Relaxed structures from a DFT study of interstitial Na at the coherent twin boundary on (111) in GaAs (F-43m); a rotation twin

They can include metastable forms, forms that only their symmetry keeps from distorting, and reference structures, such as a clean host or a free molecule. Many lattices were held, and may come from another functional. Learned potentials proposed many of the starting structures, and made any amorphous part.

A periodic cell with the fault and a point defect at one site (120 As, 120 Ga and 1 Na atoms, charge +1), relaxed in r2SCAN:
241
Lattice="12.0318 -6.9465 0 0 13.8931 0 0 0 32.7749" pbc="T T T"
Na 1.999 1.155 1.623
As 10.007 -3.46 2.44
As 8.041 0.002 2.439
As 12.022 0.017 2.439
As 6.036 3.486 2.441
As 10.018 3.456 2.439
As 8.002 6.949 2.439
As 4.022 6.964 2.439
As 2.006 10.397 2.441
As 6.025 10.404 2.439
As 4.108 -0.056 2.483
As 2.006 3.587 2.483
As 11.931 6.889 2.484
Ga 11.976 -4.598 3.316
Ga 6.109 -1.21 3.309
Ga 10.036 -1.151 3.279
Ga 4.066 2.348 3.315
Ga 8.022 2.307 3.278
Ga 12.024 2.32 3.278
Ga 9.932 5.735 3.31
Ga 6.009 5.795 3.278
Ga 2.007 5.896 3.309
Ga 4.021 9.267 3.279
Ga 8.021 9.254 3.278
Ga 2.005 12.672 3.316
As 8.021 -4.63 5.726
As 12.027 -4.626 5.749
As 6.026 -1.162 5.746
As 10.027 -1.155 5.727
As 4.018 2.32 5.748
As 8.024 2.316 5.726
As 2.006 5.801 5.746
As 6.018 5.792 5.726
As 10.017 5.784 5.747
As 0 9.262 5.727
As 4.013 9.262 5.727
As 2.006 12.73 5.749
Ga 8.032 -2.319 6.566
Ga 12.029 -2.304 6.563
Ga 2.007 1.159 6.557
Ga 6.028 1.158 6.562
Ga 10.028 1.16 6.557
Ga 4.017 4.642 6.562
Ga 8.013 4.627 6.567
Ga 12.027 4.624 6.563
Ga 2.007 8.116 6.566
Ga 6.018 8.106 6.557
Ga 10.017 8.105 6.563
Ga 4.019 11.57 6.563
As 10.025 -5.789 9.023
As 4.013 -2.315 9.023
As 8.026 -2.317 9.025
As 2.006 1.159 9.018
As 6.018 1.157 9.022
As 10.027 1.159 9.019
As 0.001 4.635 9.023
As 4.01 4.634 9.022
As 8.017 4.63 9.026
As 12.03 4.632 9.023
As 2.006 8.11 9.025
As 6.016 8.105 9.019
Ga 2.005 -1.157 9.84
Ga 6.019 -1.158 9.842
Ga 10.028 -1.155 9.844
Ga 0 2.317 9.84
Ga 4.011 2.317 9.84
Ga 8.022 2.314 9.844
Ga 12.03 2.317 9.844
Ga 2.006 5.793 9.843
Ga 6.014 5.791 9.844
Ga 10.024 5.788 9.843
Ga 4.013 9.263 9.844
Ga 8.02 9.261 9.844
As 8.021 -4.631 12.291
As 2.005 -1.156 12.288
As 6.017 -1.157 12.29
As 10.027 -1.156 12.291
As 0 2.316 12.288
As 4.011 2.317 12.288
As 8.021 2.316 12.291
As 2.006 5.791 12.29
As 6.016 5.79 12.291
As 10.026 5.79 12.29
As 0 9.263 12.291
As 4.012 9.263 12.291
Ga 6.016 -3.472 13.107
Ga 10.027 -3.472 13.105
Ga 0 0.001 13.105
Ga 4.011 0.001 13.104
Ga 8.021 0.001 13.107
Ga 2.005 3.474 13.104
Ga 6.015 3.474 13.106
Ga 10.026 3.474 13.107
Ga 0 6.948 13.107
Ga 4.01 6.948 13.107
Ga 8.021 6.947 13.107
Ga 2.005 10.421 13.105
As 6.016 -3.472 15.558
As 10.027 -3.473 15.556
As 0 0.001 15.557
As 4.01 0.001 15.556
As 8.021 0 15.558
As 2.005 3.474 15.556
As 6.015 3.474 15.557
As 10.026 3.474 15.558
As 0 6.947 15.558
As 4.01 6.947 15.558
As 8.021 6.947 15.558
As 2.005 10.421 15.556
Ga 10.026 -5.788 16.372
Ga 4.01 -2.315 16.372
Ga 8.021 -2.315 16.372
Ga 2.005 1.158 16.371
Ga 6.015 1.158 16.372
Ga 10.026 1.158 16.372
Ga 0 4.631 16.372
Ga 4.01 4.631 16.372
Ga 8.02 4.631 16.372
Ga 2.005 8.105 16.372
Ga 6.015 8.105 16.371
Ga -0.001 11.578 16.372
As 10.026 -5.789 18.825
As 4.01 -2.315 18.825
As 8.021 -2.316 18.825
As 2.005 1.158 18.825
As 6.015 1.158 18.825
As 10.026 1.158 18.824
As 0 4.631 18.825
As 4.01 4.631 18.825
As 8.02 4.631 18.825
As 2.005 8.105 18.825
As 6.015 8.104 18.824
As -0.001 11.578 18.825
Ga 8.02 -4.632 19.637
Ga 2.004 -1.158 19.638
Ga 6.015 -1.158 19.638
Ga 10.026 -1.158 19.637
Ga -0.001 2.315 19.638
Ga 4.01 2.315 19.638
Ga 8.02 2.315 19.638
Ga 12.03 2.315 19.638
Ga 2.004 5.789 19.638
Ga 6.015 5.789 19.638
Ga 10.025 5.788 19.638
Ga 4.01 9.262 19.637
As 2.005 -1.158 22.092
As 6.016 -1.158 22.092
As 10.026 -1.157 22.091
As -0.001 2.315 22.092
As 4.01 2.316 22.092
As 8.022 2.315 22.092
As 12.03 2.314 22.091
As 2.005 5.789 22.092
As 6.015 5.79 22.092
As 10.025 5.788 22.092
As 4.011 9.261 22.091
As 8.019 9.261 22.091
Ga 6.015 -3.474 22.91
Ga 10.024 -3.473 22.906
Ga 4.011 -0.001 22.908
Ga 8.02 0 22.911
Ga 2.004 3.474 22.908
Ga 6.017 3.474 22.906
Ga 10.026 3.473 22.911
Ga -0.001 6.946 22.91
Ga 4.01 6.946 22.911
Ga 8.021 6.946 22.91
Ga 12.03 6.946 22.909
Ga 2.005 10.417 22.906
As 6.015 -3.473 25.381
As 10.021 -3.47 25.376
As 0 0 25.38
As 4.012 0 25.38
As 8.021 0.001 25.382
As 2.006 3.475 25.38
As 6.022 3.477 25.376
As 10.029 3.474 25.382
As 0 6.946 25.381
As 4.012 6.946 25.382
As 8.023 6.948 25.382
As 2.006 10.414 25.376
Ga 8.02 -4.63 26.195
Ga 12.026 -4.627 26.182
Ga 6.018 -1.158 26.195
Ga 10.026 -1.156 26.195
Ga 4.018 2.32 26.182
Ga 8.024 2.317 26.195
Ga 2.006 5.79 26.195
Ga 6.019 5.791 26.195
Ga 10.027 5.789 26.195
Ga 0.001 9.26 26.195
Ga 4.012 9.261 26.195
Ga 2.006 12.729 26.182
As 12.017 -4.621 28.639
As 4.028 2.326 28.639
As 2.006 12.717 28.639
As 8.018 -4.628 28.653
As 6.02 -1.159 28.654
As 10.024 -1.155 28.653
As 8.026 2.318 28.653
As 2.006 5.793 28.655
As 6.02 5.792 28.653
As 10.024 5.788 28.655
As 0.001 9.258 28.653
As 4.012 9.259 28.653
Ga 2.007 1.159 29.358
Ga 4.018 -2.32 29.462
Ga 8.025 -2.316 29.471
Ga 6.025 1.156 29.461
Ga 10.028 1.159 29.471
Ga -0.001 4.64 29.462
Ga 4.014 4.64 29.461
Ga 8.02 4.631 29.471
Ga 12.027 4.626 29.461
Ga 2.007 8.107 29.471
Ga 6.017 8.105 29.471
Ga 10.02 8.103 29.461
As 2.006 1.158 31.817
As 8.025 -2.316 31.932
As 12.016 -2.297 31.923
As 6.041 1.165 31.923
As 10.028 1.158 31.932
As 4.029 4.649 31.923
As 8.019 4.63 31.933
As 12.026 4.607 31.923
As 2.006 8.108 31.933
As 6.017 8.105 31.933
As 10.003 8.112 31.923
As 4.018 11.555 31.924
Ga 4.069 -0.032 32.711
Ga 2.007 3.541 32.711
Ga 11.973 6.913 32.71
Ga 6.029 -3.478 32.755
Ga 10.026 -3.471 32.758
Ga 8.034 -0.006 32.755
Ga 6.019 3.475 32.758
Ga 10.016 3.468 32.755
Ga 8.011 6.94 32.755
Ga 0.002 6.961 32.755
Ga 4.012 6.961 32.755
Ga 2.007 10.419 32.758

A periodic cell with the fault and a point defect at one site (120 As, 120 Ga and 1 Na atoms, charge +1), relaxed in r2SCAN:
241
Lattice="12.0318 -6.9465 0 0 13.8931 0 0 0 32.7749" pbc="T T T"
Ga 6.019 -3.471 0.003
Ga 10.015 -3.478 0.003
Ga 4.027 -0.008 0.003
Ga 8.024 0.002 0.001
Ga 6.034 3.468 0.004
Ga 10.03 3.475 0.004
Ga 8.024 6.948 0.001
Ga 12.022 6.94 0.003
Ga 0.002 6.963 0.003
Ga 4.016 6.965 0.003
Ga 2.008 10.421 0.001
Ga 2.01 3.475 0.178
As 6.017 -3.473 2.453
As 10.022 -3.472 2.453
As 4.013 -0.006 2.453
As 8.023 0 2.451
As 12.03 0.004 2.454
As 6.023 3.474 2.454
As 10.028 3.474 2.454
As 8.022 6.946 2.452
As 4.016 6.952 2.454
As 2.006 10.421 2.451
As -0.001 13.889 2.453
As 2.007 3.473 2.569
Ga 12.002 -4.649 3.298
Ga 6.022 -1.16 3.276
Ga 10.026 -1.157 3.277
Ga 4.044 2.296 3.298
Ga 8.026 2.313 3.276
Ga 2.007 5.826 3.298
Ga 6.019 5.79 3.277
Ga 10.024 5.787 3.276
Ga 0.001 9.266 3.276
Ga 4.011 9.268 3.276
Ga 8.018 9.26 3.276
Ga 2.006 12.734 3.276
As 12.024 -4.636 5.74
As 6.016 -1.16 5.724
As 10.025 -1.159 5.724
As 4.016 2.31 5.74
As 8.022 2.313 5.724
As 2.005 5.795 5.74
As 6.016 5.788 5.724
As 10.024 5.787 5.724
As -0.001 9.262 5.724
As 4.009 9.262 5.724
As 8.019 9.26 5.724
As 2.004 12.733 5.724
Ga 4.011 -2.316 6.549
Ga 8.02 -2.318 6.55
Ga 10.027 1.157 6.549
Ga 8.021 4.628 6.549
Ga 12.03 4.631 6.549
Ga 6.014 8.104 6.549
Ga 12.028 -2.315 6.552
Ga 2.005 1.153 6.552
Ga 6.023 1.152 6.557
Ga 4.013 4.632 6.552
Ga 2.004 8.111 6.557
Ga 10.018 8.099 6.558
As 8.018 -2.319 9.013
As 12.028 -2.318 9.015
As 2.002 1.155 9.015
As 6.015 1.154 9.019
As 10.024 1.155 9.013
As 4.008 4.629 9.015
As 8.018 4.628 9.013
As 12.028 4.629 9.013
As 2.002 8.105 9.019
As 6.012 8.102 9.013
As 10.021 8.1 9.019
As 4.008 11.576 9.013
Ga 12.027 -4.634 9.833
Ga 6.013 -1.162 9.834
Ga 10.022 -1.16 9.833
Ga 4.008 2.312 9.833
Ga 8.019 2.313 9.834
Ga 12.027 2.314 9.834
Ga 2.002 5.787 9.833
Ga 6.013 5.786 9.833
Ga 10.022 5.784 9.834
Ga 4.008 9.261 9.834
Ga 8.015 9.259 9.834
Ga 2.002 12.732 9.833
As 12.028 -4.633 12.283
As 6.012 -1.161 12.284
As 10.023 -1.16 12.283
As 4.007 2.314 12.283
As 8.018 2.314 12.284
As 12.028 2.314 12.284
As 2.002 5.787 12.283
As 6.012 5.787 12.283
As 10.023 5.786 12.284
As 4.008 9.261 12.284
As 8.017 9.26 12.284
As 2.002 12.733 12.283
Ga 10.022 -3.475 13.097
Ga 4.007 -0.002 13.097
Ga 8.017 -0.002 13.097
Ga 12.028 -0.002 13.098
Ga 2.001 3.471 13.097
Ga 6.012 3.471 13.097
Ga 10.023 3.471 13.099
Ga 4.007 6.945 13.097
Ga 8.017 6.944 13.097
Ga 12.028 6.944 13.098
Ga 2.001 10.418 13.097
Ga 6.012 10.418 13.1
As 10.023 -3.474 15.551
As 4.007 -0.001 15.551
As 8.018 -0.001 15.551
As 12.028 -0.001 15.552
As 2.002 3.472 15.552
As 6.013 3.472 15.552
As 10.023 3.472 15.552
As 4.007 6.945 15.551
As 8.018 6.946 15.551
As 12.029 6.946 15.552
As 2.002 10.419 15.551
As 6.013 10.419 15.553
Ga 8.018 -2.316 16.364
Ga 12.028 -2.316 16.365
Ga 2.002 1.157 16.365
Ga 6.012 1.157 16.364
Ga 10.023 1.156 16.364
Ga 4.007 4.63 16.365
Ga 8.017 4.63 16.364
Ga 12.029 4.63 16.364
Ga 2.002 8.103 16.364
Ga 6.012 8.103 16.364
Ga 10.023 8.103 16.364
Ga 4.007 11.577 16.364
As 10.025 -5.788 18.821
As 4.009 -2.315 18.82
As 8.02 -2.314 18.82
As 12.03 -2.315 18.821
As 2.004 1.158 18.821
As 6.015 1.158 18.821
As 10.025 1.158 18.82
As 4.01 4.632 18.821
As 8.02 4.632 18.82
As 2.004 8.105 18.821
As 6.015 8.105 18.82
As -0.001 11.578 18.82
Ga 8.02 -4.629 19.63
Ga 2.004 -1.157 19.632
Ga 6.013 -1.158 19.63
Ga 10.025 -1.157 19.632
Ga -0.001 2.316 19.632
Ga 4.009 2.316 19.632
Ga 8.02 2.317 19.63
Ga 12.029 2.316 19.63
Ga 2.004 5.789 19.631
Ga 6.015 5.79 19.632
Ga 10.026 5.789 19.63
Ga 4.01 9.262 19.63
As 8.022 -4.627 22.086
As 2.006 -1.158 22.09
As 6.015 -1.157 22.086
As 10.025 -1.155 22.09
As 0.001 2.317 22.089
As 4.012 2.317 22.089
As 8.023 2.319 22.086
As 12.03 2.316 22.086
As 2.006 5.79 22.089
As 6.019 5.792 22.089
As 10.029 5.789 22.086
As 4.013 9.263 22.086
Ga 6.016 -3.472 22.906
Ga 10.027 -3.472 22.903
Ga 0 0.001 22.903
Ga 4.011 0.001 22.903
Ga 8.017 0.004 22.899
Ga 2.006 3.475 22.904
Ga 6.018 3.475 22.903
Ga 10.027 3.475 22.906
Ga 0 6.948 22.903
Ga 4.012 6.949 22.902
Ga 8.027 6.951 22.899
Ga 2.006 10.416 22.899
As 6.019 -3.471 25.381
As 10.027 -3.472 25.378
As 0.001 0.001 25.378
As 4.016 0.001 25.378
As 8.012 0.01 25.372
As 2.009 3.476 25.38
As 6.022 3.475 25.377
As 10.03 3.476 25.381
As 0.002 6.952 25.378
As 4.015 6.952 25.377
As 8.038 6.957 25.371
As 2.008 10.407 25.371
Ga 8.023 -4.625 26.2
Ga 6.018 -1.158 26.2
Ga 10.019 -1.149 26.16
Ga 0.003 2.318 26.187
Ga 4.016 2.318 26.185
Ga 8.027 2.321 26.2
Ga 2.009 5.793 26.186
Ga 6.031 5.798 26.158
Ga 10.032 5.788 26.2
Ga 0 9.265 26.2
Ga 4.018 9.265 26.199
Ga 2.009 12.725 26.159
As 12.021 -4.638 28.648
As 9.935 -1.099 28.621
As 4.033 2.309 28.647
As 2.011 5.811 28.647
As 6.121 5.849 28.619
As 2.01 12.625 28.62
As 8.033 -4.618 28.659
As 6.008 -1.153 28.659
As 8.019 2.327 28.659
As 10.043 5.794 28.659
As 0 9.254 28.659
As 4.019 9.253 28.658
Ga 11.886 -2.226 29.424
Ga 2.011 0.985 29.423
Ga 4.171 4.724 29.422
Ga 7.992 -2.318 29.498
Ga 6.031 1.154 29.495
Ga 10.02 1.193 29.499
Ga 8.061 4.627 29.499
Ga 12.014 4.608 29.499
Ga 2.009 8.119 29.495
Ga 6.032 8.141 29.498
Ga 10.021 8.102 29.495
Ga 4.038 11.554 29.498
Na 2.02 3.478 30.305
As 10.027 -5.788 31.947
As 8.02 -2.312 31.949
As 6.021 1.158 31.947
As 10.026 1.162 31.95
As 2.008 8.108 31.947
As 6.023 8.109 31.949
As 0.003 11.575 31.95
As 4.014 11.574 31.949
As 12.017 -2.304 31.958
As 2.009 1.138 31.958
As 4.035 4.645 31.958
As 8.029 4.635 31.95

A periodic cell with the fault and a point defect at one site (120 As, 120 Ga and 1 Na atoms, charge +1), relaxed in r2SCAN:
241
Lattice="12.0318 -6.9465 0 0 13.8931 0 0 0 32.7749" pbc="T T T"
As 6.015 -3.473 2.429
As 10.021 -3.47 2.424
As -0.001 0 2.428
As 4.012 0 2.428
As 8.021 0.002 2.429
As 2.005 3.475 2.428
As 6.022 3.477 2.425
As 10.028 3.473 2.429
As -0.001 6.946 2.429
As 4.012 6.946 2.429
As 8.022 6.948 2.429
As 2.005 10.414 2.424
Ga 8.02 -4.63 3.241
Ga 12.026 -4.627 3.227
Ga 6.017 -1.158 3.239
Ga 10.025 -1.156 3.241
Ga 4.018 2.32 3.227
Ga 8.024 2.317 3.241
Ga 2.006 5.79 3.239
Ga 6.018 5.791 3.241
Ga 10.026 5.789 3.238
Ga 0 9.26 3.241
Ga 4.011 9.261 3.241
Ga 2.006 12.728 3.227
As 8.019 -4.629 5.699
As 12.016 -4.621 5.685
As 6.02 -1.159 5.697
As 10.024 -1.156 5.699
As 4.028 2.325 5.685
As 8.025 2.318 5.7
As 2.006 5.792 5.697
As 6.02 5.791 5.7
As 10.024 5.787 5.697
As 0.001 9.259 5.7
As 4.011 9.259 5.7
As 2.006 12.717 5.685
Ga 2.007 1.159 6.409
Ga 4.019 -2.32 6.513
Ga 8.023 -2.316 6.523
Ga 6.025 1.154 6.513
Ga 10.028 1.158 6.523
Ga 0.001 4.641 6.512
Ga 4.013 4.64 6.513
Ga 8.022 4.631 6.523
Ga 12.026 4.627 6.512
Ga 2.007 8.106 6.523
Ga 6.017 8.105 6.523
Ga 10.02 8.101 6.512
As 2.006 1.158 8.882
As 8.018 -2.314 8.997
As 12.025 -2.291 8.988
As 6.041 1.152 8.988
As 10.027 1.158 8.998
As 8.026 4.633 8.998
As 12.016 4.613 8.988
As 4.018 4.655 8.988
As 2.006 8.101 8.997
As 6.016 8.104 8.998
As 10.003 8.099 8.988
As 4.029 11.559 8.988
Ga 8.009 -4.624 9.822
Ga 11.972 -4.596 9.778
Ga 6.017 -1.158 9.824
Ga 10.014 -1.152 9.822
Ga 4.069 2.349 9.779
Ga 8.033 2.323 9.822
Ga 2.006 5.79 9.824
Ga 6.029 5.794 9.822
Ga 10.027 5.788 9.824
Ga 0.001 9.248 9.822
Ga 4.01 9.248 9.822
Ga 2.006 12.667 9.778
Na 1.999 1.155 11.461
As 11.932 -4.573 12.324
As 6.037 -1.169 12.28
As 10.018 -1.14 12.279
As 8.041 2.315 12.279
As 12.021 2.299 12.279
As 4.108 2.372 12.322
As 2.006 5.813 12.28
As 6.025 5.806 12.279
As 10.007 5.777 12.28
As 4.022 9.246 12.279
As 8.001 9.261 12.279
As 2.006 12.621 12.324
Ga 8.022 0.01 13.118
Ga 12.024 -0.004 13.117
Ga 6.108 3.526 13.15
Ga 10.035 3.468 13.118
Ga 4.02 6.942 13.118
Ga 8.021 6.956 13.118
Ga 2.005 10.312 13.15
Ga 6.008 10.415 13.117
Ga 9.932 -3.419 13.15
Ga 4.066 -0.032 13.155
Ga 2.005 3.538 13.155
Ga 11.975 6.915 13.157
As 6.016 -3.474 15.567
As 10.017 -3.467 15.589
As 4.017 -0.003 15.59
As 8.023 0.001 15.568
As 2.006 3.481 15.59
As 6.027 3.479 15.588
As 10.027 3.472 15.568
As 0 6.948 15.567
As 4.013 6.948 15.568
As 8.02 6.948 15.568
As 12.027 6.944 15.591
As 2.006 10.408 15.588
Ga 8.011 -2.31 16.403
Ga 12.026 -2.306 16.399
Ga 2.006 1.158 16.393
Ga 6.027 1.159 16.399
Ga 10.027 1.158 16.392
Ga 4.018 4.64 16.399
Ga 8.031 4.637 16.402
Ga 12.028 4.621 16.399
Ga 2.006 8.093 16.403
Ga 6.016 8.105 16.392
Ga 10.016 8.105 16.399
Ga 4.015 11.568 16.399
As 10.025 -5.787 18.846
As 8.018 -2.313 18.848
As 12.03 -2.314 18.846
As 2.006 1.158 18.842
As 6.018 1.159 18.846
As 10.027 1.158 18.841
As 4.013 4.632 18.846
As 8.026 4.633 18.848
As 2.006 8.1 18.848
As 6.016 8.105 18.841
As 0.001 11.575 18.846
As 4.011 11.575 18.846
Ga 8.019 -4.63 19.663
Ga 2.005 -1.158 19.661
Ga 6.013 -1.156 19.665
Ga 10.024 -1.156 19.663
Ga -0.001 2.316 19.661
Ga 4.012 2.316 19.661
Ga 8.024 2.317 19.663
Ga 2.005 5.786 19.665
Ga 6.018 5.791 19.663
Ga 10.029 5.79 19.665
Ga 0 9.259 19.663
Ga 4.011 9.259 19.663
As 8.02 -4.63 22.111
As 2.005 -1.157 22.109
As 6.015 -1.157 22.112
As 10.026 -1.157 22.111
As 0 2.316 22.109
As 4.011 2.316 22.109
As 8.022 2.316 22.111
As 2.005 5.788 22.112
As 6.017 5.79 22.111
As 10.028 5.79 22.112
As 0 9.261 22.111
As 4.011 9.261 22.111
Ga 6.015 -3.473 22.933
Ga 10.026 -3.473 22.932
Ga 0.001 0.001 22.933
Ga 4.009 0.001 22.933
Ga 8.02 0.001 22.933
Ga 2.005 3.472 22.933
Ga 6.016 3.473 22.932
Ga 10.027 3.473 22.933
Ga -0.001 6.946 22.933
Ga 4.01 6.946 22.933
Ga 8.021 6.947 22.933
Ga 2.005 10.42 22.932
As 6.015 -3.473 25.397
As 10.026 -3.473 25.396
As 0 0.001 25.397
As 4.009 0.001 25.397
As 8.02 0.001 25.397
As 2.005 3.473 25.397
As 6.015 3.474 25.396
As 10.026 3.474 25.397
As -0.001 6.947 25.397
As 4.01 6.947 25.397
As 8.021 6.947 25.397
As 2.005 10.42 25.397
Ga 8.021 -4.63 26.214
Ga 2.005 -1.157 26.214
Ga 6.015 -1.157 26.213
Ga 10.026 -1.157 26.214
Ga 0 2.316 26.214
Ga 4.011 2.316 26.214
Ga 8.021 2.316 26.214
Ga 2.005 5.789 26.213
Ga 6.016 5.789 26.214
Ga 10.027 5.79 26.213
Ga 0 9.262 26.214
Ga 4.01 9.263 26.214
As 8.02 -4.63 28.666
As 12.031 -4.63 28.666
As 2.004 -1.157 28.666
As 6.014 -1.157 28.665
As 10.025 -1.157 28.665
As 4.009 2.316 28.666
As 8.02 2.316 28.666
As 2.004 5.788 28.665
As 6.015 5.789 28.666
As 10.026 5.789 28.665
As -0.001 9.263 28.666
As 4.009 9.262 28.666
Ga 10.026 -5.788 29.478
Ga 4.01 -2.315 29.478
Ga 8.019 -2.314 29.477
Ga 2.004 1.158 29.478
Ga 6.015 1.159 29.478
Ga 10.026 1.158 29.478
Ga -0.001 4.632 29.478
Ga 4.01 4.632 29.478
Ga 8.021 4.632 29.478
Ga 2.004 8.104 29.478
Ga 6.015 8.105 29.479
Ga -0.001 11.578 29.478
As 10.026 -5.788 31.934
As 4.01 -2.316 31.934
As 8.018 -2.314 31.933
As 2.005 1.158 31.934
As 6.015 1.159 31.934
As 10.026 1.158 31.934
As -0.001 4.632 31.934
As 4.011 4.631 31.934
As 8.023 4.632 31.933
As 2.005 8.102 31.933
As 6.015 8.105 31.934
As -0.001 11.578 31.934
Ga 6.015 -3.473 32.746
Ga 10.024 -3.471 32.742
Ga -0.001 0 32.745
Ga 4.011 0 32.745
Ga 8.021 0.001 32.746
Ga 2.005 3.474 32.745
Ga 6.018 3.475 32.743
Ga 10.027 3.473 32.746
Ga -0.001 6.947 32.746
Ga 4.011 6.947 32.747
Ga 8.021 6.948 32.746
Ga 2.005 10.417 32.742
